Relaxed surfaces of MnCo2B (Pnma)

Miller indices refer to the conventional cell with roughly a = 5.3 Å, b = 6.6 Å, c = 4.5 Å. A slab's termination, or an adsorbate's site, needn't be the most stable one. Unless it was free, the lattice is the bulk crystal's, which may come from another functional.

A (110) slab (12 B, 24 Co and 12 Mn atoms, net moment 72.6 μB), relaxed in r2SCAN:
48
Lattice="4.4579 0 0 0 8.4544 0 0 0 25.679" pbc="T T F"
Co 1.601 6.719 7.257
B 0.43 8.355 7.314
Mn 0.413 4.511 7.549
Co 0.617 1.878 7.641
Mn 2.795 0.46 7.667
Co 2.778 3.026 7.819
B 2.653 5.019 8.024
Co 3.842 6.726 8.185
Co 0.687 0.008 9.283
B 1.835 1.714 9.261
Mn 1.747 6.264 9.64
Co 1.532 3.704 9.665
Mn 3.921 2.162 9.79
Co 3.762 4.732 9.819
B 4.111 6.717 10.186
Co 2.917 8.427 10.27
Co 1.552 1.683 11.281
B 0.358 3.391 11.343
Co 0.672 5.37 11.699
Mn 0.524 7.935 11.756
Mn 2.745 3.837 11.879
Co 2.9 6.411 11.883
Co 3.783 1.648 12.326
B 2.602 8.383 12.278
Co 0.675 3.374 13.352
B 1.856 5.093 13.401
Mn 1.713 1.185 13.8
Co 1.558 7.065 13.796
Mn 3.934 5.542 13.923
Co 3.786 8.107 13.98
B 4.099 1.631 14.336
Co 2.906 3.339 14.398
Co 1.541 5.049 15.409
B 0.347 6.759 15.493
Co 0.696 0.29 15.86
Mn 0.536 2.86 15.889
Co 2.926 1.318 16.014
Mn 2.711 7.213 16.039
B 2.623 3.308 16.418
Co 3.771 5.014 16.396
Co 0.616 6.75 17.494
B 1.805 0.003 17.655
Co 1.68 1.996 17.86
Co 3.841 3.144 18.038
Mn 1.663 4.562 18.012
Mn 4.045 0.511 18.13
B 4.028 5.121 18.365
Co 2.857 6.757 18.422

A (011) slab (12 B, 24 Co and 12 Mn atoms, net moment 74.5 μB), relaxed in r2SCAN:
48
Lattice="5.337 0 0 0 7.9288 0 0 0 24.3619" pbc="T T F"
Mn 2.578 3.067 7.187
Mn 0.091 7.032 7.187
Co 4.454 1.395 7.494
Co 3.551 5.36 7.494
Co 1.749 0.865 8.045
B 0.603 2.612 7.962
Co 0.92 4.829 8.045
B 2.066 6.576 7.962
Co 4.415 3.523 8.834
Co 3.591 7.487 8.834
B 3.278 1.772 9.088
B 4.727 5.736 9.088
Co 1.751 3.011 9.604
Co 0.918 6.975 9.604
Mn 5.265 1.275 9.846
Mn 2.741 5.239 9.846
Mn 2.575 0.608 10.819
Mn 0.094 4.572 10.819
Co 3.621 2.823 11.095
Co 4.385 6.787 11.095
B 0.598 0.098 11.551
B 2.071 4.063 11.551
Co 0.937 2.332 11.823
Co 1.732 6.297 11.823
Co 4.4 0.993 12.539
Co 3.605 4.958 12.539
B 4.739 3.227 12.811
B 3.266 7.192 12.811
Co 1.717 0.503 13.267
Co 0.952 4.467 13.267
Mn 2.762 2.718 13.543
Mn 5.243 6.682 13.543
Mn 0.073 2.051 14.516
Mn 2.596 6.015 14.516
Co 3.586 0.315 14.758
Co 4.42 4.279 14.758
B 2.059 1.554 15.274
B 0.61 5.518 15.274
Co 1.746 3.767 15.528
Co 0.922 7.731 15.528
Co 3.588 2.461 16.317
Co 4.417 6.426 16.317
B 4.734 0.714 16.4
B 3.271 4.678 16.4
Co 0.883 1.93 16.868
Co 1.786 5.895 16.868
Mn 2.759 0.258 17.175
Mn 5.247 4.223 17.175

A (010) slab (8 B, 16 Co and 8 Mn atoms, net moment 48.3 μB), relaxed in r2SCAN with the first 10 atoms held:
32
Lattice="4.4579 0 0 0 5.337 0 0 0 26.101" pbc="T T F"
Co 3.783 1.73 11.711
Co 2.904 4.398 11.711
Co 1.554 0.939 12.404
Co 0.675 3.607 12.404
Mn 3.935 0.093 13.697
B 0.365 2.067 13.697
Mn 2.752 2.762 13.697
B 1.864 4.736 13.697
Co 1.554 0.939 14.99
Co 0.675 3.607 14.99
Mn 4 0.084 7.104
Mn 2.687 2.752 7.104
B 0.278 2.067 7.326
B 1.951 4.736 7.326
Co 1.554 0.954 8.399
Co 0.674 3.623 8.399
Co 3.759 1.731 9.139
Co 2.928 4.4 9.139
B 2.588 0.602 10.413
Mn 1.696 2.591 10.412
B 4.099 3.27 10.413
Mn 0.533 5.26 10.412
Co 3.792 1.731 15.682
Co 2.894 4.399 15.682
B 2.638 0.607 16.943
B 4.049 3.276 16.943
Mn 1.695 2.581 16.989
Mn 0.534 5.249 16.989
Co 3.772 1.748 18.304
Co 2.915 4.416 18.304
Co 1.592 0.997 18.89
Co 0.636 3.666 18.89

A (101) slab (16 B, 32 Co and 16 Mn atoms, net moment 98.9 μB), relaxed in r2SCAN:
64
Lattice="6.5569 0 0 0 6.9539 0 0 0 27.2819" pbc="T T F"
Mn 4.918 3.475 7.065
Mn 1.639 6.62 7.324
Co 3.707 1.158 7.511
Co 6.128 1.158 7.511
B 1.639 4.584 7.964
B 1.639 1.574 8.36
Co 3.61 5.432 8.369
Co 6.225 5.432 8.369
Co 0.366 3.143 8.552
Co 2.913 3.143 8.552
B 4.918 0.079 8.66
B 4.918 4.081 9.155
Co 0.355 0.534 9.629
Co 2.923 0.534 9.629
Mn 4.918 2.004 9.77
Mn 1.639 5.355 9.929
Mn 4.918 6.102 10.55
Mn 1.639 2.513 10.661
Co 3.619 3.963 10.802
Co 6.216 3.963 10.802
B 1.639 0.428 11.254
Co 3.625 1.347 11.843
Co 6.21 1.347 11.843
B 1.639 4.361 11.831
B 4.918 2.981 12.029
Co 0.348 5.999 12.027
Co 2.931 5.999 12.027
B 4.918 6.919 12.593
Co 0.348 3.379 13.043
Co 2.931 3.379 13.043
Mn 4.918 4.835 13.166
Mn 1.639 1.21 13.302
Mn 4.918 2.029 13.98
Mn 1.639 5.358 14.116
Co 3.626 6.813 14.239
Co 6.209 6.813 14.239
B 1.639 3.274 14.689
B 1.639 0.258 15.253
Co 3.626 4.194 15.255
Co 6.209 4.194 15.255
Co 0.347 1.892 15.439
Co 2.931 1.892 15.439
B 4.918 5.832 15.451
B 4.918 2.811 16.028
Co 0.341 6.229 16.48
Co 2.937 6.229 16.48
Mn 4.918 0.726 16.621
Mn 1.639 4.091 16.732
Mn 4.918 4.838 17.353
Mn 1.639 1.235 17.511
Co 3.633 2.705 17.653
Co 6.202 2.705 17.653
B 1.639 6.112 18.127
B 1.639 3.16 18.622
Co 3.644 0.095 18.73
Co 6.191 0.095 18.73
B 4.918 1.665 18.922
Co 0.331 4.761 18.913
Co 2.947 4.761 18.913
B 4.918 5.608 19.318
Co 0.429 2.081 19.771
Co 2.85 2.081 19.771
Mn 4.918 3.572 19.958
Mn 1.639 6.718 20.217

A (001) slab (12 B, 24 Co and 12 Mn atoms, net moment 72.9 μB), relaxed in r2SCAN:
48
Lattice="5.337 0 0 0 6.5569 0 0 0 26.924" pbc="T T F"
Mn 5.213 4.918 7.243
B 2.107 1.639 7.388
Co 3.583 0.385 7.563
Co 3.583 2.893 7.563
Co 0.955 0.353 8.289
Co 0.955 2.925 8.289
Mn 2.602 4.918 8.481
B 4.781 1.639 8.636
B 0.624 4.918 9.321
Mn 2.785 1.639 9.572
Co 4.417 3.632 9.662
Co 4.417 6.204 9.662
Co 1.73 3.633 10.551
Co 1.73 6.202 10.551
Mn 0.101 1.639 10.72
B 3.283 4.918 10.865
B 2.069 1.639 11.612
Mn 5.241 4.918 11.755
Co 3.608 0.345 11.906
Co 3.608 2.933 11.906
Co 0.937 0.345 12.783
Co 0.937 2.934 12.783
Mn 2.578 4.918 12.935
B 4.732 1.639 13.099
B 0.605 4.918 13.825
Mn 2.759 1.639 13.989
Co 4.4 3.623 14.141
Co 4.4 6.212 14.141
Co 1.729 3.624 15.018
Co 1.729 6.212 15.018
Mn 0.096 1.639 15.169
B 3.268 4.918 15.312
B 2.054 1.639 16.059
Mn 5.236 4.918 16.204
Co 3.607 0.355 16.373
Co 3.607 2.924 16.373
Co 0.92 0.353 17.262
Co 0.92 2.925 17.262
Mn 2.552 4.918 17.352
B 4.713 1.639 17.603
B 0.556 4.918 18.288
Mn 2.735 1.639 18.443
Co 4.382 3.632 18.635
Co 4.382 6.204 18.635
Co 1.754 3.664 19.361
Co 1.754 6.172 19.361
B 3.23 4.918 19.535
Mn 0.124 1.639 19.681

A (111) slab (16 B, 32 Co and 16 Mn atoms, net moment 98.8 μB), relaxed in r2SCAN:
64
Lattice="6.9539 0 0 2.8578 7.3959 0 0 0 26.241" pbc="T T F"
Co 1.567 0.927 7.307
Mn 4.388 5.785 7.489
Co 5.811 3.589 7.593
B 6.83 1.911 7.914
Co 9.365 7.147 7.982
Mn 7.281 5.473 8.149
Co 1.471 3.186 8.353
B 2.897 1.804 8.489
B 2.419 5.145 8.583
Co 3.796 3.678 8.803
Mn 4.946 1.398 8.93
B 5.415 4.939 9.234
Co 5.859 7.192 9.164
Mn 0.847 1.057 9.643
Co 6.427 3.216 9.766
Co 3.796 5.986 9.995
Co 8.469 6.693 10.14
Co 3.006 2.059 10.503
Mn 1.661 4.267 10.521
B 3.976 0.328 10.903
Co 6.421 5.532 10.884
Mn 4.45 3.897 11.255
B 6.987 0.093 11.427
Co 5.6 1.581 11.382
B 6.533 3.645 11.786
Co 0.955 2.134 11.857
Mn 4.978 7.221 11.925
B 2.592 3.364 12.273
Co 2.996 5.586 12.285
Mn 7.781 6.839 12.644
Co 3.575 1.644 12.776
Co 7.923 4.417 13.043
Co 5.604 5.109 13.198
Co 7.094 0.486 13.465
Mn 5.746 2.686 13.597
Co 3.577 3.939 13.956
B 3.981 6.162 13.968
Mn 1.595 2.305 14.316
Co 5.618 7.391 14.384
B 6.994 5.881 14.455
B 3.682 2.036 14.814
Co 5.069 0.549 14.859
Mn 9.077 5.629 14.986
B 6.693 1.801 15.338
Co 7.105 3.994 15.357
Co 0.709 0.071 15.738
Mn 4.912 5.259 15.72
Co 5.058 2.833 16.101
Co 2.777 3.54 16.246
Co 7.099 6.309 16.475
Mn 2.868 1.073 16.598
B 8.111 4.587 17.007
Co 7.667 2.334 17.077
Mn 5.723 0.732 17.311
Co 2.777 5.848 17.438
B 4.154 4.38 17.658
B 0.818 0.326 17.752
Co 5.101 6.34 17.888
Mn 6.245 4.053 18.092
B 3.839 0.219 18.327
Co 4.162 2.379 18.259
Co 7.716 5.937 18.648
Mn 2.185 3.741 18.752
Co 2.148 1.202 18.934

A (201) slab (20 B, 40 Co and 20 Mn atoms, net moment 123.4 μB), relaxed in r2SCAN:
80
Lattice="6.5569 0 0 0 10.3911 0 0 0 25.3509" pbc="T T F"
Mn 4.918 8.182 7.067
B 4.918 1.872 7.393
B 1.639 9.727 7.551
Co 3.627 0.262 7.662
Co 6.208 0.262 7.662
Mn 4.918 4.075 7.705
Co 0.287 2.518 8.116
Co 2.992 2.518 8.116
Co 3.625 6.282 8.159
Co 6.21 6.282 8.159
Mn 1.639 4.797 8.411
Co 0.4 8.531 8.514
Co 2.878 8.531 8.514
B 1.639 6.958 8.843
B 4.918 9.569 8.766
Mn 1.639 0.702 9.082
Mn 4.918 1.567 9.459
B 4.918 5.662 9.526
B 1.639 2.989 9.639
Co 3.614 4.056 9.89
Co 6.221 4.056 9.89
Mn 4.918 7.822 10.044
Co 0.367 6.38 10.389
Co 2.911 6.38 10.389
Co 3.619 10.011 10.365
Co 6.217 10.011 10.365
Mn 1.639 8.6 10.727
Co 0.346 1.959 10.863
Co 2.932 1.959 10.863
B 4.918 3.022 11.098
B 1.639 0.348 11.199
Mn 1.639 4.406 11.336
Mn 4.918 5.391 11.689
B 4.918 9.489 11.852
B 1.639 6.829 11.976
Co 3.623 7.882 12.221
Co 6.212 7.882 12.221
Mn 4.918 1.228 12.318
Co 3.625 3.444 12.683
Co 6.21 3.444 12.683
Co 0.347 10.199 12.668
Co 2.932 10.199 12.668
Mn 1.639 2.023 13.033
Co 0.345 5.76 13.13
Co 2.934 5.76 13.13
B 4.918 6.813 13.375
B 1.639 4.153 13.499
Mn 1.639 8.251 13.662
Mn 4.918 9.236 14.015
B 4.918 2.903 14.151
B 1.639 0.23 14.253
Co 3.625 1.292 14.488
Co 6.211 1.292 14.488
Mn 4.918 5.042 14.624
Co 0.34 3.632 14.986
Co 2.938 3.632 14.986
Co 3.646 7.262 14.962
Co 6.19 7.262 14.962
Mn 1.639 5.821 15.307
Co 0.336 9.586 15.461
Co 2.942 9.586 15.461
B 4.918 0.262 15.712
B 1.639 7.98 15.825
Mn 1.639 1.684 15.891
Mn 4.918 2.549 16.269
B 4.918 6.684 16.507
B 1.639 4.073 16.585
Co 3.679 5.111 16.837
Co 6.157 5.111 16.837
Mn 4.918 8.845 16.94
Co 3.565 0.733 17.235
Co 6.27 0.733 17.235
Co 0.347 7.36 17.192
Co 2.932 7.36 17.192
Mn 1.639 9.567 17.646
Co 0.349 2.99 17.689
Co 2.93 2.99 17.689
B 4.918 3.915 17.799
B 1.639 1.38 17.957
Mn 1.639 5.46 18.284

A (121) slab (20 B, 40 Co and 20 Mn atoms, net moment 121.5 μB), relaxed in r2SCAN:
80
Lattice="6.9539 0 0 -1.2384 9.4771 0 0 0 25.9698" pbc="T T F"
Co 5.805 1.338 7.356
B 5.617 9.213 7.373
B 1.674 8.714 7.696
Co 1.791 6.62 7.787
Mn 3.776 8.211 7.875
Co 1.538 0.621 7.959
Mn 4.394 3.434 7.954
Co -0.254 5.268 8.125
Mn -0.37 7.726 8.422
Co 3.848 0.965 8.533
Co 4.397 5.874 8.49
Mn 0.355 2.836 8.55
B 2.457 2.432 8.795
Co 2.309 4.531 8.768
Co 6.42 0.259 9.335
B 5.418 2.049 9.379
B 2.773 6.615 9.508
Co 1.774 8.386 9.655
B 5.747 6.266 9.911
Co 5.863 4.148 10.049
Mn 0.883 5.828 10.281
Co 4.369 7.678 10.317
Mn 1.68 0.991 10.353
Co 3.788 2.788 10.395
Co 1.51 3.419 10.783
Mn 3.699 5.221 10.857
Co -0.277 8.024 10.93
Mn 4.447 0.411 10.958
Co 6.437 2.062 11.136
B 5.298 9.468 11.368
Co 2.342 7.258 11.667
B 1.357 9.053 11.734
B -0.123 4.161 11.857
Co 5.863 5.936 11.958
B 2.889 3.752 12.242
Co 2.994 1.68 12.457
Mn 4.973 3.329 12.642
Co 1.509 5.188 12.668
Co 0.97 0.33 12.794
Mn 4.507 7.98 12.765
Co 5.603 0.928 13.176
Mn 0.827 2.755 13.205
Co 3.825 5.547 13.302
Mn 0.362 7.406 13.328
Co 2.341 9.055 13.513
B 2.446 6.983 13.728
Co -0.529 4.799 14.012
B 5.457 6.575 14.113
B 3.978 1.682 14.235
Co 2.993 3.477 14.303
B 0.037 1.267 14.602
Co -1.102 8.673 14.834
Mn 2.126 0.847 15.011
Co 5.612 2.711 15.04
Mn 1.635 5.515 15.113
Co 3.825 7.316 15.187
Mn 4.893 0.267 15.617
Co 1.546 7.948 15.574
Co 0.966 3.057 15.652
Mn 4.451 4.907 15.689
Co -0.529 6.587 15.921
B -0.413 4.469 16.059
Co 3.561 2.349 16.315
B 2.562 4.12 16.462
Co 0.153 0.999 16.635
B -0.084 8.686 16.591
Co 3.026 6.204 17.202
B 2.878 8.303 17.175
Co 2.725 0.293 17.436
Mn 4.98 7.899 17.42
Mn 5.705 3.009 17.547
Co 0.938 4.861 17.48
Co 5.589 5.467 17.844
Co 5.035 0.637 18.011
Mn 0.94 7.302 18.016
Mn 1.559 2.525 18.094
Co 3.543 4.115 18.183
B 3.661 2.021 18.274
B 6.672 1.523 18.596
Co -0.47 9.397 18.614

A (120) slab (16 B, 32 Co and 16 Mn atoms, net moment 98.4 μB), relaxed in r2SCAN:
64
Lattice="4.4579 0 0 0 12.5271 0 0 0 25.2779" pbc="T T F"
Co 0.69 2.841 7.321
B 0.412 0.868 7.588
Co 3.093 9.933 7.608
Mn 2.75 1.496 7.745
Mn 1.788 7.631 7.708
Co 1.569 11.814 8.041
B 4.06 8.139 8.095
Co 3.856 6.193 8.385
Co 1.564 5.103 8.529
B 1.816 3.14 8.924
Co 3.783 12.105 8.906
Mn 0.54 9.841 9.07
Mn 3.848 3.788 9.172
Co 0.627 1.562 9.435
B 2.593 10.476 9.445
Co 2.898 8.481 9.765
Co 0.678 7.451 9.925
B 0.374 5.443 10.214
Co 2.883 1.851 10.352
Mn 1.692 12.147 10.5
Mn 2.742 6.04 10.57
B 4.069 0.215 10.846
Co 1.53 3.824 10.778
Co 3.77 10.751 11.13
Co 1.54 9.711 11.319
B 1.85 7.72 11.622
Co 3.767 4.128 11.749
Mn 0.506 1.888 11.921
Mn 3.923 8.316 11.977
Co 0.663 6.085 12.136
B 2.575 2.493 12.261
Co 2.877 0.501 12.555
Co 0.648 11.983 12.723
B 0.346 9.992 13.017
Co 2.892 6.399 13.142
Mn 1.694 4.169 13.301
Mn 2.735 10.596 13.357
Co 1.538 8.356 13.529
B 4.079 4.764 13.656
Co 3.769 2.773 13.959
Co 1.542 1.733 14.148
B 1.84 12.27 14.432
Co 3.759 8.661 14.5
Mn 0.513 6.445 14.708
Mn 3.921 0.337 14.778
Co 0.654 10.633 14.925
B 2.603 7.041 15.064
Co 2.907 5.034 15.353
Co 0.669 4.004 15.513
B 0.364 2.008 15.833
Co 2.856 10.922 15.842
Mn 1.619 8.697 16.106
Mn 2.769 2.644 16.208
Co 1.554 0.379 16.372
B 4.045 9.344 16.354
Co 3.793 7.381 16.749
Co 1.627 6.292 16.892
Co 3.798 0.67 17.237
B 1.831 4.346 17.183
Mn 0.521 10.988 17.533
Mn 4.017 4.854 17.57
Co 0.864 2.551 17.67
B 2.641 11.616 17.69
Co 2.919 9.643 17.957

A (021) slab (16 B, 32 Co and 16 Mn atoms, net moment 99.9 μB), relaxed in r2SCAN:
64
Lattice="5.337 0 0 0 11.0672 0 0 0 24.8073" pbc="T T F"
Co 4.564 10.741 7.228
Mn 2.627 1.423 7.496
Co 1.685 10.169 7.64
B 4.688 7.042 7.766
Co 3.602 8.685 7.918
Mn 2.793 6.165 8.021
B 0.615 0.84 8.088
Co 0.957 7.975 8.372
Co 3.541 3.585 8.507
Mn 0.07 5.279 8.721
B 3.285 10.681 8.837
Co 0.947 2.848 8.866
Co 4.408 1.366 9.187
B 2.049 4.568 9.366
Mn 5.241 9.963 9.464
Co 1.757 0.618 9.776
Co 4.415 7.294 9.802
B 4.733 3.352 10.138
Mn 2.568 9.015 10.091
Co 1.714 6.58 10.241
Co 3.619 5.087 10.538
Mn 2.737 2.654 10.724
B 0.598 8.297 10.67
Co 0.901 4.367 11.048
Co 3.604 11.022 11.107
Mn 0.086 1.686 11.417
B 3.249 7.087 11.511
Co 0.936 10.312 11.639
Co 4.379 8.812 11.876
B 2.061 0.978 11.964
Mn 5.231 6.384 12.074
Co 4.397 3.696 12.424
Co 1.728 8.105 12.383
Mn 2.562 5.417 12.733
B 4.73 10.823 12.843
Co 1.71 2.989 12.932
Co 3.605 1.489 13.168
B 0.581 4.714 13.297
Mn 2.755 10.115 13.39
Co 0.936 0.779 13.701
Co 3.57 7.434 13.759
B 3.266 3.504 14.137
Mn 0.068 9.147 14.083
Co 0.951 6.714 14.269
Co 4.382 5.221 14.566
Mn 5.236 2.786 14.716
B 2.065 8.449 14.669
Co 4.426 0.116 15.031
Co 1.746 4.507 15.005
Mn 2.573 1.838 15.343
B 4.717 7.233 15.441
Co 1.739 10.435 15.621
Co 3.616 8.953 15.941
B 0.617 1.12 15.97
Mn 2.739 6.522 16.087
Co 0.873 8.216 16.3
Co 3.626 3.826 16.436
B 3.284 10.961 16.719
Mn 0.125 5.636 16.786
Co 0.934 3.116 16.889
B 2.02 4.759 17.042
Co 4.353 1.632 17.168
Mn 5.296 10.378 17.311
Co 1.896 1.06 17.579
